Relaxed point defects in W7Mo (R-3m)

Each is one defect in a periodic cell, named by the atoms that it adds and removes. Nearby atoms may have rearranged, and its site needn't be the most stable one. Unless it was free, the lattice is the bulk crystal's, which may come from another functional.

One interstitial F atom (FMo8W56), relaxed in r2SCAN with the lattice free:
65
Lattice="8.9879 5.1921 -3.6705 8.9867 -5.1885 3.6726 -0.0025 -10.3798 -3.6705" pbc="T T T"
W 9.013 -5.18 -5.967
W 11.245 -6.487 -5.05
W 6.953 -6.437 -4.984
W 8.986 -2.59 -5.048
Mo 13.483 -7.76 -4.154
W 9.011 -7.785 -4.123
W 6.743 -3.883 -4.125
W 11.228 -3.894 -4.123
Mo 8.991 0.004 -4.139
Mo 4.429 -7.926 -3.95
W 2.238 -9.095 -3.202
W 6.747 -9.093 -3.212
W 11.221 -9.061 -3.224
W 15.734 -9.074 -3.222
W 4.475 -5.16 -3.175
Mo 9.006 -5.175 -3.193
W 13.482 -5.196 -3.224
W 6.744 -1.297 -3.217
W 11.228 -1.295 -3.216
W 9.003 2.585 -3.229
W 13.417 -10.169 -2.363
W 4.496 -10.412 -2.281
W 8.985 -10.38 -2.295
W 2.23 -6.477 -2.288
W 6.742 -6.485 -2.286
W 11.228 -6.477 -2.297
W 15.732 -6.485 -2.3
W 4.494 -2.593 -2.296
W 8.984 -2.595 -2.296
W 13.476 -2.603 -2.315
W 6.776 1.261 -2.313
W 11.24 1.299 -2.302
F 14.036 -12.01 -1.837
W 6.741 -11.681 -1.38
W 11.185 -11.665 -1.364
W 4.488 -7.795 -1.361
W 8.985 -7.781 -1.375
W 13.476 -7.757 -1.38
W 2.241 -3.894 -1.379
W 6.746 -3.892 -1.376
W 11.206 -3.905 -1.395
W 15.747 -3.899 -1.388
W 4.497 -0.013 -1.382
W 8.989 0 -1.382
W 13.483 0.004 -1.391
W 8.985 -12.972 -0.46
W 6.744 -9.088 -0.46
W 4.493 -5.189 -0.459
Mo 8.984 -5.188 -0.462
W 13.475 -5.201 -0.475
W 2.252 -1.304 -0.463
W 6.739 -1.304 -0.457
W 11.223 -1.295 -0.465
W 15.764 -1.297 -0.502
W 11.217 -9.075 -0.448
Mo 13.392 -2.72 0.274
Mo 8.988 -10.376 0.462
W 6.742 -6.488 0.453
W 11.227 -6.486 0.456
Mo 4.498 -2.597 0.456
W 8.984 -2.6 0.451
W 8.99 -7.79 1.373
W 6.739 -3.888 1.37
W 11.223 -3.897 1.376
W 8.99 -5.189 2.29
